Relaxed crystal structures

Hf2ZrO (Cc), relaxed in r2SCAN:
{"group": "Cc", "cell": {"a": 9.683, "b": 5.613, "c": 6.069, "beta": 122.3}, "sites": [["Hf", "4a", 0, 0.0801, 0], ["Hf", "4a", 0.1707, 0.4093, 0.5005], ["Zr", "4a", 0.3397, 0.0821, 0.0016], ["O", "4a", 0.4216, 0.2531, 0.7506]]}

Hf3Zr9O4 (R32), relaxed in r2SCAN:
{"group": "R32", "cell": {"a": 5.631, "c": 31.047}, "sites": [["Hf", "9d", 0.3387, 0, 0], ["Zr", "9e", 0.3423, 0, 0.5], ["Zr", "18f", -0.0003, 0.6593, 0.9171], ["O", "6c", 0, 0, 0.2088], ["O", "6c", 0, 0, 0.3734]]}

Hf3Zr6O (Cmc21), relaxed in r2SCAN:
{"group": "Cmc2_1", "cell": {"a": 9.704, "b": 16.886, "c": 5.141}, "sites": [["Hf", "4a", 0, 0.1111, 0], ["Hf", "8b", 0.1661, 0.3877, 0.501], ["Zr", "4a", 0, 0.2226, 0.5023], ["Zr", "4a", 0, 0.4443, 0.9956], ["Zr", "8b", 0.1658, 0.0548, 0.4995], ["Zr", "8b", 0.1652, 0.2776, 0.9982], ["O", "4a", 0, 0.3345, 0.2537]]}

HfZr2 (Cmcm), relaxed in r2SCAN:
{"group": "Cmcm", "cell": {"a": 3.232, "b": 16.787, "c": 5.111}, "sites": [["Hf", "4c", 0, 0.1116, 0.25], ["Zr", "4c", 0, 0.4446, 0.25], ["Zr", "4c", 0, 0.7771, 0.25]]}
